Relaxed point defects in Hf6N5 (C2/m)

Each is one defect in a periodic cell, named by the atoms that it adds and removes. Nearby atoms may have rearranged, and its site needn't be the most stable one. Unless it was free, the lattice is the bulk crystal's, which may come from another functional.

One interstitial Be atom (BeHf36N30), relaxed in r2SCAN with the lattice free:
67
Lattice="0 9.6232 0 8.3473 -4.8116 0.003 3.7388 0 -10.4523" pbc="T T T"
Hf 10.219 -1.645 -9.168
Hf 7.473 -0.004 -9.175
Hf 4.656 1.634 -9.166
Hf 10.219 1.638 -9.168
Hf 7.441 3.172 -9.177
Hf 4.709 4.808 -9.166
Hf 10.257 4.808 -9.194
Hf 7.441 6.444 -9.177
Hf 4.656 7.981 -9.166
N 8.347 -1.598 -7.843
N 2.807 1.548 -7.846
N 8.347 1.59 -7.843
N 5.615 3.214 -7.845
Be 2.807 4.808 -7.846
N 5.615 6.402 -7.845
N 2.807 8.068 -7.846
Hf 9.306 -3.177 -6.523
Hf 6.521 -1.64 -6.512
Hf 3.704 -0.004 -6.494
Hf 9.252 -0.004 -6.523
Hf 6.521 1.632 -6.512
Hf 3.743 3.166 -6.52
Hf 9.306 3.17 -6.523
Hf 6.488 4.808 -6.513
Hf 3.743 6.449 -6.52
N 7.439 -3.206 -5.234
N 4.667 -1.61 -5.22
N 7.422 -0.004 -5.212
N 4.667 1.602 -5.22
N 1.866 3.175 -5.206
N 7.439 3.199 -5.234
N 4.673 4.808 -5.207
N 10.217 4.808 -5.237
N 1.866 6.441 -5.206
Hf 8.34 -1.651 -3.928
Hf 5.609 -0.004 -3.925
Hf 2.801 1.609 -3.919
Hf 8.34 1.643 -3.928
Hf 5.574 3.158 -3.928
Hf 2.824 4.808 -3.942
Hf 8.4 4.808 -3.942
Hf 5.574 6.458 -3.928
Hf 2.801 8.007 -3.919
N 6.506 -1.584 -2.605
N 0.938 1.587 -2.62
N 6.506 1.577 -2.605
N 3.717 3.227 -2.631
N 3.717 6.389 -2.631
N 0.938 8.029 -2.62
Hf 7.422 -3.203 -1.317
Hf 4.649 -1.654 -1.308
Hf 1.822 -0.004 -1.295
Hf 7.398 -0.004 -1.294
Hf 4.649 1.646 -1.308
Hf 1.883 3.161 -1.308
Hf 7.422 3.196 -1.317
Hf 4.613 4.808 -1.311
Hf 1.883 6.455 -1.308
N 8.357 -1.637 -0.031
N 0.006 -0.004 0.001
N 5.55 -0.004 -0.029
N 2.784 1.605 -0.003
N 8.357 1.629 -0.031
N 5.556 3.202 -0.017
N 2.8 4.808 -0.024
N 5.556 6.414 -0.017
N 2.784 8.01 -0.003
